Relaxed point defects in Mg2GeO4 (Imma)

Each is one defect in a periodic cell, named by the atoms that it adds and removes. Nearby atoms may have rearranged, and its site needn't be the most stable one. Unless it was free, the lattice is the bulk crystal's, which may come from another functional.

F in place of one O atom (FGe16Mg32O63, charge -1), loosely relaxed in r2SCAN+rVV10:
112
Lattice="-5.8058 0 -8.356 -5.8058 0 8.356 0 11.7395 0" pbc="T T T"
Mg -5.81 8.792 -8.187
O -5.812 2.949 -6.473
O -5.811 0.014 -6.273
Mg -4.37 1.542 -6.268
Mg -4.365 4.349 -6.265
O -5.817 5.851 -6.288
O -5.81 8.798 -6.127
Ge -5.804 7.236 -5.182
Ge -5.814 10.365 -5.176
O -7.292 1.448 -4.15
O -4.351 1.439 -4.182
O -7.286 4.423 -4.166
O -4.35 4.434 -4.178
Mg -2.9 5.863 -4.162
O -7.272 7.321 -4.198
O -4.339 7.308 -4.197
O -7.285 10.304 -4.196
O -4.342 10.273 -4.204
Mg -8.775 2.93 -3.988
Mg -2.911 2.936 -4.049
Ge -5.806 1.372 -3.178
Ge -5.814 4.49 -3.186
O -8.695 8.79 -2.327
O -2.9 8.777 -2.323
O -5.826 2.935 -2.231
O -8.71 5.885 -2.109
O -5.809 5.887 -2.084
O -2.909 5.894 -2.087
Mg -7.252 7.403 -2.096
Mg -4.351 7.401 -2.091
Mg -1.454 7.391 -2.088
Mg -10.142 10.161 -2.089
Mg -7.246 10.201 -2.102
Mg -4.333 10.213 -2.085
O -2.908 11.629 -2.136
O -8.685 11.7 -2.091
O -5.803 11.723 -2.073
O -3.036 2.973 -1.977
O -8.671 2.937 -1.94
O -5.798 8.804 -1.869
Ge -2.056 1.401 -1.599
Ge -8.708 1.364 -1.013
Ge -8.714 4.497 -0.999
Ge -2.925 4.475 -1.002
Mg -5.812 2.95 -0.175
O -10.164 1.443 -0.016
O -7.238 1.445 -0.03
O -10.168 4.448 0.006
O -7.246 4.44 -0.015
O -4.387 4.434 0.001
O -1.447 4.415 -0.02
Mg -5.807 5.874 -0.003
Mg -0.012 5.866 -0.016
O -10.173 7.306 0.017
O -7.241 7.318 0.005
O -4.376 7.323 0.01
O -1.435 7.314 0.014
O -10.166 10.252 0.022
O -7.237 10.279 0.004
O -4.38 10.306 0.009
O -1.426 10.281 0.02
Mg -11.576 11.708 0.009
Mg -5.813 11.732 -0.009
O -1.393 1.428 0.073
F -4.515 1.452 0.094
Mg -5.798 8.809 0.168
Ge -8.705 7.233 0.996
Ge -2.905 7.263 0.992
Ge -8.7 10.35 0.994
Ge -2.905 10.42 0.975
O -5.824 2.96 1.851
O -8.697 8.791 1.949
O -2.906 8.834 1.925
O -5.812 0.005 2.05
Mg -7.278 1.545 2.038
O -8.727 0.012 2.072
O -2.941 0.038 2.117
Mg -1.484 1.536 2.086
Mg -7.263 4.341 2.091
Mg -4.365 4.346 2.08
Mg -1.471 4.323 2.086
O -8.709 5.855 2.112
O -5.815 5.866 2.067
O -2.902 5.866 2.088
Mg -4.413 1.547 2.168
O -5.804 8.808 2.222
O -2.936 2.932 2.34
O -8.732 2.958 2.28
Ge -5.804 7.252 3.174
Ge -5.799 10.379 3.177
O -7.289 1.432 4.018
Mg -8.708 8.793 4.005
Mg -2.899 8.813 3.985
O -4.331 4.48 4.144
O -7.274 10.267 4.14
O -4.327 10.27 4.147
Mg -8.708 11.719 4.144
Mg -2.956 0.023 4.204
O -7.265 4.429 4.194
Mg -2.896 5.88 4.161
O -7.272 7.31 4.159
O -4.331 7.327 4.151
O -4.448 1.444 4.28
Ge -5.778 4.546 5.164
Ge -5.977 1.387 5.303
O -5.62 3.084 6.161
O -5.804 5.937 6.27
Mg -4.35 7.397 6.261
Mg -7.236 10.161 6.25
O -5.715 11.568 6.286
O -5.799 8.764 6.498
Mg -5.774 2.947 8.212

F in place of one O atom (FGe16Mg32O63, atomic moments summing to 0.8 μB), loosely relaxed in r2SCAN+rVV10:
112
Lattice="-5.8058 0 -8.356 -5.8058 0 8.356 0 11.7395 0" pbc="T T T"
Mg -5.81 8.8 -8.191
O -5.807 2.947 -6.486
O -5.808 0.016 -6.285
Mg -4.366 1.543 -6.267
Mg -4.363 4.34 -6.259
O -5.812 5.851 -6.281
O -5.812 8.8 -6.133
Ge -5.807 7.24 -5.18
Ge -5.805 10.365 -5.186
Mg -8.696 0.004 -4.184
O -7.262 1.45 -4.164
O -4.332 1.437 -4.168
O -7.274 4.426 -4.163
O -4.342 4.423 -4.16
Mg -2.909 5.867 -4.164
O -7.276 7.319 -4.198
O -4.343 7.31 -4.192
O -7.271 10.299 -4.198
O -4.339 10.28 -4.207
Mg -8.697 2.942 -4.003
Mg -2.904 2.932 -4.005
Ge -5.792 1.374 -3.175
Ge -5.807 4.497 -3.175
O -8.703 8.804 -2.328
O -2.899 8.778 -2.322
O -5.803 2.935 -2.215
O -2.821 11.628 -2.216
O -8.711 5.896 -2.11
O -5.812 5.889 -2.074
O -2.91 5.884 -2.089
Mg -7.255 7.41 -2.094
Mg -4.352 7.401 -2.09
Mg -1.453 7.388 -2.09
Mg -10.15 10.195 -2.1
Mg -7.249 10.199 -2.101
Mg -4.331 10.206 -2.1
O -8.697 11.718 -2.106
O -5.786 -0.001 -2.048
O -2.86 2.937 -1.973
O -8.703 2.945 -1.946
O -5.798 8.809 -1.866
Ge -2.789 1.285 -1.061
Ge -8.72 1.373 -1.009
Ge -8.726 4.512 -1.003
Ge -2.904 4.472 -1.004
Mg -5.91 2.99 -0.151
O -10.171 1.448 -0.014
O -7.268 1.454 -0.006
O -1.322 1.453 -0.034
O -10.184 4.433 -0.011
O -4.385 4.394 -0.022
O -1.44 4.427 -0.008
O -7.271 4.459 -0.001
Mg -5.803 5.877 0
Mg -0.008 5.871 0
O -10.176 7.311 0.009
O -7.242 7.318 0.01
O -4.372 7.319 0.012
O -1.433 7.319 0.012
O -10.179 10.28 0.004
O -7.26 10.269 0.009
O -4.387 10.336 0.007
O -1.432 10.295 0.002
Mg -11.586 11.728 -0.007
Mg -5.89 11.707 0.027
F -4.669 1.488 0.183
Mg -5.802 8.802 0.163
Ge -8.71 7.236 0.995
Ge -2.902 7.253 0.993
Ge -8.722 10.357 0.999
Ge -2.905 10.399 0.975
O -5.839 2.968 1.897
O -8.716 8.798 1.946
O -2.908 8.829 1.927
O -8.716 0.019 2.086
O -5.825 0.022 2.092
O -2.926 0.053 2.079
Mg -1.454 1.542 2.062
Mg -7.278 1.552 2.094
Mg -4.362 4.344 2.084
Mg -1.458 4.335 2.083
Mg -7.274 4.356 2.109
O -8.719 5.857 2.11
O -5.809 5.855 2.071
O -2.908 5.859 2.094
Mg -4.406 1.557 2.187
O -5.795 8.798 2.217
O -8.72 2.942 2.321
O -2.92 2.931 2.312
Ge -5.806 7.241 3.176
Ge -5.798 10.356 3.173
Mg -8.711 8.79 4.004
Mg -2.9 8.807 3.992
O -7.268 10.262 4.137
Mg -8.697 11.719 4.14
O -7.264 1.446 4.185
O -4.325 1.449 4.217
O -7.278 4.43 4.195
O -4.335 4.427 4.189
Mg -2.903 5.874 4.171
O -7.272 7.307 4.16
O -4.336 7.32 4.157
O -4.326 10.297 4.151
Ge -5.806 1.367 5.183
Ge -5.806 4.496 5.171
O -5.789 2.936 6.121
Mg -7.237 10.167 6.237
O -5.803 5.884 6.277
Mg -4.352 7.404 6.26
O -5.785 11.705 6.266
O -5.798 8.791 6.486
Mg -5.788 2.949 8.185

F in place of one O atom (FGe32Mg64O127, charge +1), relaxed in r2SCAN+rVV10:
224
Lattice="11.6117 0 -8.356 -11.6117 0 -8.356 0 11.7395 -8.356" pbc="T T T"
O 0.002 8.803 -22.834
Ge 0.001 10.368 -21.888
O -4.334 10.296 -20.902
O -1.463 10.298 -20.896
O 1.468 10.294 -20.899
O 4.336 10.293 -20.903
Mg 2.903 11.729 -20.926
Ge 0.001 4.504 -19.89
O -2.902 8.806 -19.028
O 2.902 8.808 -19.026
O 0 5.892 -18.788
O 2.902 5.889 -18.812
Mg -4.354 7.41 -18.8
Mg -1.454 7.407 -18.798
Mg 1.452 7.401 -18.801
Mg 4.355 7.401 -18.8
Mg -4.354 10.201 -18.799
Mg -1.456 10.198 -18.803
Mg 1.439 10.185 -18.807
Mg 4.368 10.179 -18.811
O -5.801 11.722 -18.787
O -2.892 11.722 -18.809
O 2.9 11.707 -18.828
O 5.79 11.734 -18.781
O -5.806 8.807 -18.574
O -0.001 8.807 -18.567
O 5.807 8.805 -18.571
Ge -2.897 4.504 -17.707
Ge 2.903 4.503 -17.703
Mg 0.002 2.94 -16.878
Mg 0.001 0.001 -16.707
O -4.366 4.433 -16.721
O -1.431 4.425 -16.723
O 1.432 4.43 -16.724
Mg -5.801 5.877 -16.708
Mg -0.001 5.873 -16.71
Mg 5.803 5.875 -16.709
O -7.241 7.313 -16.699
O -4.371 7.321 -16.696
O -1.435 7.316 -16.695
O 1.434 7.327 -16.697
O 4.372 7.325 -16.696
O 7.242 7.316 -16.696
O -10.179 10.293 -16.695
O -7.238 10.294 -16.696
O -4.38 10.295 -16.696
O -1.452 10.275 -16.696
O 1.43 10.343 -16.7
O 4.369 10.315 -16.704
O 7.245 10.29 -16.695
O 10.18 10.297 -16.694
Mg -0.068 11.693 -16.696
Mg 5.836 11.73 -16.697
Mg -5.808 8.805 -16.541
Mg -0.002 8.798 -16.537
Mg 5.81 8.804 -16.537
Ge -2.903 7.237 -15.713
Ge 2.903 7.245 -15.715
Ge -8.708 10.372 -15.72
Ge -2.919 10.362 -15.708
Ge 2.904 10.38 -15.714
Ge 8.714 10.37 -15.71
O 0.002 2.938 -14.844
O -8.709 8.809 -14.766
O -2.907 8.803 -14.761
O 2.898 8.82 -14.771
O 8.71 8.807 -14.762
O -2.902 0.022 -14.608
O 0.003 0.022 -14.629
O 2.904 0.025 -14.619
Mg -4.347 1.54 -14.616
Mg -1.45 1.54 -14.622
Mg 1.452 1.541 -14.63
Mg 4.355 1.541 -14.628
Mg -4.349 4.338 -14.616
Mg -1.45 4.336 -14.621
Mg 1.451 4.339 -14.626
Mg 4.356 4.338 -14.625
O -5.807 5.85 -14.634
O -2.9 5.851 -14.607
O 0.001 5.855 -14.633
O 2.903 5.857 -14.611
O 5.804 5.853 -14.632
O 8.708 5.853 -14.607
O -5.807 8.805 -14.479
O 0.002 8.815 -14.481
O 5.804 8.809 -14.479
O -2.901 2.937 -14.391
O 2.904 2.938 -14.402
Ge -5.804 7.24 -13.53
Ge 0 7.246 -13.531
Ge 5.806 7.243 -13.53
Ge -5.807 10.368 -13.533
Ge 0.002 10.375 -13.532
Ge 5.81 10.37 -13.527
Mg -8.709 8.8 -12.708
Mg -2.904 8.807 -12.704
Mg 2.904 8.81 -12.705
Mg 8.709 8.805 -12.704
O -1.466 10.302 -12.552
O 1.472 10.308 -12.554
O 4.335 10.301 -12.553
Mg -2.902 0 -12.534
O -4.333 1.449 -12.514
O -1.466 1.447 -12.512
O 1.479 1.445 -12.513
O 4.33 1.447 -12.502
O -10.145 4.419 -12.524
O -7.275 4.423 -12.52
O -4.335 4.425 -12.515
O -1.466 4.423 -12.513
O 1.472 4.427 -12.517
O 4.332 4.425 -12.516
O 7.274 4.42 -12.515
O 10.147 4.423 -12.523
Mg -8.708 5.87 -12.533
Mg -2.902 5.874 -12.534
Mg 2.903 5.879 -12.54
Mg 8.707 5.873 -12.532
O -10.142 7.313 -12.549
O -7.276 7.316 -12.549
O -4.337 7.319 -12.547
O -1.467 7.321 -12.547
O 1.469 7.324 -12.549
O 4.335 7.321 -12.548
O 7.273 7.318 -12.546
O 10.144 7.316 -12.547
O -4.339 10.301 -12.546
Mg -2.903 2.939 -12.359
Mg 2.899 2.947 -12.388
Mg 8.715 2.94 -12.358
Mg -8.701 2.945 -12.341
Ge -5.802 1.373 -11.531
Ge 0.004 1.372 -11.539
Ge 5.821 1.373 -11.547
Ge -5.805 4.502 -11.535
Ge 0.003 4.506 -11.536
Ge 5.803 4.504 -11.536
O -2.902 8.81 -10.674
O 2.902 8.81 -10.674
O -5.801 2.938 -10.585
O 0.017 2.933 -10.58
O 5.792 2.932 -10.585
O -2.905 5.897 -10.459
O 2.899 5.894 -10.457
O 8.708 5.89 -10.457
O -2.907 11.726 -10.457
O 0.025 0.006 -10.398
O -5.804 5.891 -10.431
O 0.003 5.889 -10.426
O 5.802 5.889 -10.429
Mg -4.353 7.411 -10.444
Mg -1.452 7.413 -10.443
Mg 1.449 7.418 -10.447
Mg 4.357 7.416 -10.447
Mg -4.351 10.203 -10.442
Mg -1.453 10.204 -10.44
Mg 1.452 10.207 -10.441
Mg 4.356 10.206 -10.442
O -0.005 11.719 -10.426
O 2.905 11.721 -10.449
O -8.708 2.938 -10.293
O -2.89 2.94 -10.295
O 2.873 2.945 -10.306
O 8.704 2.937 -10.299
O 0 8.808 -10.217
Ge 3.085 1.381 -9.488
Ge -2.902 1.373 -9.356
Ge -2.922 4.512 -9.356
Ge -8.707 1.373 -9.348
Ge 8.713 1.373 -9.349
Ge 2.901 4.53 -9.337
Mg -0.092 3.001 -8.55
Mg -5.81 2.939 -8.526
Mg 5.847 2.953 -8.521
Mg -5.808 0.002 -8.354
O -10.18 1.449 -8.371
O -7.235 1.449 -8.37
O -4.363 1.449 -8.368
F 1.508 1.445 -8.429
O 7.243 1.448 -8.365
O 10.181 1.45 -8.368
O -1.41 1.452 -8.381
O 4.39 1.46 -8.356
O -7.239 4.429 -8.367
O -4.381 4.426 -8.367
O 1.422 4.393 -8.378
O 4.371 4.412 -8.372
O -1.456 4.453 -8.361
Mg -0.005 5.886 -8.351
O -1.435 7.324 -8.339
O 1.437 7.311 -8.341
Mg 0 8.808 -8.183
Ge -2.903 7.243 -7.355
Ge 2.905 7.246 -7.355
O -5.805 2.936 -6.49
O 0.018 2.911 -6.539
O 5.806 2.936 -6.494
O -5.805 0.025 -6.273
O -2.897 0.022 -6.259
O 0.012 0.036 -6.29
O 5.802 0.025 -6.274
O 2.884 0.054 -6.276
Mg -4.353 1.542 -6.269
Mg -1.461 1.537 -6.266
Mg -4.356 4.338 -6.265
Mg -1.454 4.341 -6.261
Mg 1.453 4.342 -6.266
Mg 4.358 4.336 -6.259
O 0.002 5.845 -6.279
O 2.902 5.846 -6.262
Mg 4.365 1.542 -6.231
Mg 1.434 1.543 -6.147
O -2.895 2.938 -6.041
O 2.893 2.926 -6.041
Ge 0 7.238 -5.174
Mg -2.899 0.001 -4.177
Mg 2.911 0.003 -4.162
O -4.326 1.451 -4.169
O -1.46 1.451 -4.166
O 4.336 1.452 -4.155
O 1.475 1.452 -4.125
Ge -0.008 1.375 -3.157
O -0.006 2.943 -2.223

F in place of one O atom (FGe16Mg32O63, charge +1), loosely relaxed in HSE06:
112
Lattice="-5.8058 0 -8.356 -5.8058 0 8.356 0 11.7395 0" pbc="T T T"
Mg -5.812 8.798 -8.183
O -5.808 2.932 -6.498
O -5.811 0.014 -6.27
Mg -4.356 1.538 -6.269
Mg -4.358 4.342 -6.267
O -5.813 5.855 -6.275
Mg -7.252 1.538 -6.238
O -5.813 8.804 -6.115
Ge -5.81 7.239 -5.176
Ge -5.808 10.362 -5.177
O -4.335 1.44 -4.157
O -7.271 4.422 -4.159
O -4.343 4.422 -4.161
Mg -2.907 5.872 -4.185
O -7.275 7.313 -4.2
O -4.349 7.311 -4.195
O -7.27 10.302 -4.196
O -4.346 10.297 -4.196
Mg -8.701 11.734 -4.168
O -7.269 1.443 -4.15
Mg -8.699 2.945 -3.988
Mg -2.911 2.944 -4.032
Ge -5.801 1.372 -3.181
Ge -5.806 4.501 -3.185
O -8.714 8.805 -2.327
O -2.907 8.805 -2.323
O -5.796 2.933 -2.237
O -5.786 0.009 -2.05
O -8.717 5.884 -2.105
O -5.809 5.877 -2.078
O -2.91 5.878 -2.098
Mg -7.265 7.404 -2.092
Mg -4.361 7.403 -2.095
Mg -1.454 7.4 -2.093
Mg -7.264 10.193 -2.093
Mg -4.368 10.187 -2.095
O -8.707 11.724 -2.089
O -2.908 11.715 -2.113
O -8.705 2.94 -1.923
O -2.933 2.936 -1.941
O -5.81 8.805 -1.855
Ge -2.721 1.379 -1.131
Ge -8.705 1.372 -0.998
Ge -8.727 4.513 -0.999
Ge -2.911 4.52 -0.982
Mg -5.9 3.001 -0.197
F -4.295 1.438 -0.076
O -10.166 1.442 -0.017
O -7.22 1.447 -0.033
O -1.424 1.453 -0.005
O -10.181 4.433 -0.015
O -4.383 4.396 -0.026
O -1.447 4.412 -0.021
O -7.269 4.451 -0.01
Mg -5.813 5.883 0.004
Mg -0.007 5.876 0.003
O -10.177 7.311 0.015
O -7.252 7.314 0.017
O -4.368 7.313 0.016
O -1.447 7.313 0.015
O -10.182 10.286 0.016
O -7.266 10.274 0.016
O -4.376 10.339 0.014
O -1.448 10.311 0.01
Mg -11.589 11.723 0.017
Mg -5.877 11.687 0.014
Mg -5.812 8.794 0.173
Ge -8.716 7.236 0.994
Ge -2.906 7.248 0.997
Ge -8.726 10.35 0.998
Ge -2.907 10.375 0.993
O -5.79 2.905 1.815
O -8.718 8.797 1.938
O -2.911 8.817 1.929
O -8.708 0.012 2.079
O -5.798 0.024 2.073
O -2.925 0.041 2.074
Mg -7.267 1.533 2.083
Mg -7.261 4.342 2.091
Mg -4.355 4.339 2.087
Mg -1.453 4.335 2.092
O -8.713 5.855 2.097
O -5.807 5.851 2.081
O -2.908 5.854 2.086
Mg -4.371 1.539 2.203
O -5.807 8.806 2.237
O -8.705 2.932 2.308
O -2.914 2.923 2.319
Ge -5.81 7.24 3.179
Ge -5.805 10.364 3.175
Mg -8.714 8.796 4
Mg -2.907 8.802 4.002
Mg -8.713 11.725 4.139
O -7.273 1.443 4.208
O -4.33 1.446 4.229
O -7.272 4.418 4.192
O -4.349 4.414 4.195
Mg -2.908 5.872 4.173
O -7.273 7.311 4.158
O -4.346 7.313 4.153
O -7.27 10.3 4.15
O -4.345 10.309 4.156
Ge -5.803 1.371 5.182
Ge -5.812 4.5 5.174
O -5.828 2.932 6.121
O -5.813 5.878 6.275
Mg -4.358 7.405 6.263
Mg -7.248 10.174 6.255
Mg -4.356 10.196 6.268
O -5.831 11.735 6.289
O -5.808 8.8 6.496
Mg -5.771 2.952 8.19

F in place of one O atom (FGe16Mg32O63, atomic moments summing to 0.8 μB), loosely relaxed in HSE06:
112
Lattice="-5.8058 0 -8.356 -5.8058 0 8.356 0 11.7395 0" pbc="T T T"
Mg -5.811 8.801 -8.188
O -5.808 2.947 -6.49
O -5.807 0.008 -6.279
Mg -4.366 1.543 -6.265
Mg -4.364 4.341 -6.259
O -5.812 5.858 -6.277
O -5.811 8.8 -6.119
Ge -5.807 7.239 -5.177
Ge -5.804 10.365 -5.182
Mg -8.695 0.003 -4.184
O -7.258 1.448 -4.159
O -4.336 1.437 -4.161
O -7.27 4.427 -4.159
O -4.347 4.424 -4.156
Mg -2.909 5.867 -4.166
O -7.272 7.317 -4.202
O -4.348 7.308 -4.195
O -7.267 10.3 -4.202
O -4.342 10.284 -4.21
Mg -8.697 2.942 -4.003
Mg -2.903 2.933 -4.003
Ge -5.794 1.373 -3.178
Ge -5.808 4.498 -3.179
O -8.704 8.805 -2.33
O -2.899 8.777 -2.324
O -5.803 2.936 -2.229
O -2.818 11.638 -2.211
O -5.783 0.006 -2.054
O -8.712 5.888 -2.104
O -5.813 5.881 -2.079
O -2.911 5.876 -2.086
Mg -7.256 7.408 -2.094
Mg -4.354 7.4 -2.089
Mg -1.452 7.386 -2.089
Mg -10.15 10.197 -2.099
Mg -7.248 10.202 -2.101
Mg -4.33 10.207 -2.1
O -8.696 11.727 -2.101
O -2.859 2.936 -1.961
O -8.703 2.945 -1.935
O -5.8 8.809 -1.861
Ge -2.782 1.286 -1.06
Ge -8.721 1.374 -1.007
Ge -8.727 4.512 -1.001
Ge -2.905 4.474 -1.002
Mg -5.911 2.986 -0.151
O -10.167 1.447 -0.017
O -7.276 1.451 -0.01
O -1.321 1.45 -0.042
O -10.18 4.433 -0.017
O -4.382 4.395 -0.028
O -1.445 4.427 -0.013
O -7.274 4.456 -0.008
Mg -5.804 5.876 0
Mg -0.009 5.871 0
O -10.173 7.31 0.014
O -7.247 7.316 0.015
O -4.369 7.317 0.016
O -1.438 7.318 0.016
O -10.174 10.282 0.009
O -7.264 10.273 0.014
O -4.382 10.336 0.009
O -1.438 10.3 0.006
Mg -11.584 11.727 -0.006
Mg -5.89 11.707 0.027
F -4.676 1.485 0.186
Mg -5.802 8.801 0.166
Ge -8.711 7.237 0.992
Ge -2.902 7.252 0.99
Ge -8.722 10.358 0.998
Ge -2.906 10.396 0.974
O -5.84 2.974 1.896
O -8.716 8.798 1.935
O -2.908 8.827 1.916
O -8.715 0.012 2.083
O -5.826 0.012 2.098
O -2.924 0.044 2.073
Mg -1.453 1.54 2.062
Mg -7.276 1.553 2.094
Mg -4.362 4.346 2.084
Mg -1.458 4.337 2.083
Mg -7.275 4.359 2.11
O -8.719 5.864 2.103
O -5.809 5.863 2.075
O -2.908 5.867 2.09
Mg -4.409 1.556 2.185
O -5.795 8.797 2.23
O -8.721 2.942 2.325
O -2.918 2.931 2.313
Ge -5.806 7.24 3.179
Ge -5.798 10.355 3.176
Mg -8.711 8.791 4.003
Mg -2.899 8.807 3.991
O -7.264 10.263 4.134
O -4.33 10.298 4.147
Mg -8.695 11.719 4.141
O -7.258 1.445 4.189
O -4.327 1.446 4.217
O -7.274 4.432 4.199
O -4.339 4.429 4.192
Mg -2.904 5.874 4.172
O -7.268 7.306 4.156
O -4.34 7.319 4.153
Ge -5.803 1.367 5.178
Ge -5.806 4.497 5.168
O -5.79 2.936 6.107
Mg -7.236 10.169 6.235
O -5.803 5.877 6.272
Mg -4.352 7.403 6.261
O -5.783 11.713 6.261
O -5.798 8.792 6.491
Mg -5.788 2.948 8.182

F in place of one O atom (FGe16Mg32O63, charge -1), loosely relaxed in HSE06:
112
Lattice="-5.8058 0 -8.356 -5.8058 0 8.356 0 11.7395 0" pbc="T T T"
Mg -5.811 8.793 -8.185
O -5.813 2.95 -6.479
O -5.811 0.006 -6.271
Mg -4.371 1.541 -6.267
Mg -4.366 4.352 -6.265
O -5.817 5.859 -6.281
O -5.81 8.799 -6.114
Ge -5.805 7.237 -5.178
Ge -5.814 10.366 -5.174
O -4.357 1.438 -4.176
O -7.281 4.426 -4.162
O -4.355 4.435 -4.172
Mg -2.9 5.863 -4.163
O -7.268 7.318 -4.201
O -4.343 7.306 -4.2
O -7.279 10.303 -4.2
O -4.346 10.278 -4.208
O -7.289 1.447 -4.149
Mg -2.91 2.936 -4.051
Mg -8.776 2.932 -3.985
Ge -5.81 1.371 -3.182
Ge -5.816 4.492 -3.188
O -8.697 8.79 -2.329
O -2.899 8.776 -2.326
O -5.822 2.936 -2.243
O -8.711 5.877 -2.102
O -5.809 5.88 -2.088
O -2.911 5.885 -2.084
Mg -7.253 7.403 -2.094
Mg -4.351 7.401 -2.09
Mg -1.453 7.387 -2.087
Mg -10.145 10.165 -2.091
Mg -7.245 10.203 -2.102
Mg -4.33 10.217 -2.085
O -2.902 11.64 -2.135
O -8.682 11.708 -2.088
O -5.802 11.732 -2.077
O -3.018 2.971 -1.968
O -8.672 2.938 -1.928
O -5.798 8.804 -1.863
Ge -2.047 1.401 -1.602
Ge -8.709 1.365 -1.012
Ge -8.714 4.498 -0.996
Ge -2.922 4.475 -1
Mg -5.816 2.95 -0.175
O -10.159 1.441 -0.019
O -7.247 1.444 -0.032
O -10.163 4.45 0.003
O -7.25 4.442 -0.019
O -4.381 4.433 -0.006
O -1.451 4.415 -0.022
Mg -5.806 5.874 -0.001
Mg -0.012 5.866 -0.014
O -10.17 7.306 0.023
O -7.245 7.315 0.01
O -4.372 7.321 0.015
O -1.44 7.313 0.019
O -10.162 10.254 0.026
O -7.243 10.28 0.009
O -4.376 10.309 0.012
O -1.433 10.286 0.025
Mg -11.575 11.708 0.005
Mg -5.818 11.731 -0.006
O -1.394 1.428 0.06
F -4.522 1.45 0.093
Mg -5.798 8.809 0.172
Ge -8.706 7.233 0.994
Ge -2.906 7.262 0.991
Ge -8.702 10.35 0.992
Ge -2.907 10.417 0.975
O -5.826 2.964 1.849
O -8.698 8.79 1.937
O -2.906 8.831 1.914
Mg -7.277 1.544 2.043
O -8.728 0.005 2.065
O -2.942 0.031 2.11
Mg -1.484 1.533 2.08
Mg -7.263 4.344 2.092
Mg -4.365 4.348 2.081
Mg -1.471 4.325 2.088
O -8.71 5.863 2.106
O -5.815 5.874 2.072
O -2.902 5.873 2.085
O -5.813 11.735 2.055
Mg -4.418 1.546 2.169
O -5.805 8.808 2.236
O -2.936 2.93 2.343
O -8.733 2.96 2.283
Ge -5.805 7.252 3.177
Ge -5.799 10.38 3.18
O -7.286 1.431 4.024
Mg -8.708 8.794 4.003
Mg -2.9 8.813 3.984
O -4.336 4.482 4.148
O -4.336 7.325 4.147
O -7.27 10.269 4.135
O -4.33 10.271 4.141
Mg -8.707 11.721 4.14
Mg -2.955 0.021 4.203
O -7.26 4.431 4.2
Mg -2.897 5.879 4.163
O -7.269 7.308 4.155
O -4.445 1.443 4.28
Ge -5.778 4.542 5.164
Ge -5.969 1.384 5.293
O -5.626 3.079 6.15
Mg -7.233 10.162 6.249
O -5.803 5.928 6.265
Mg -4.351 7.394 6.262
O -5.716 11.575 6.279
O -5.799 8.761 6.503
Mg -5.77 2.948 8.208
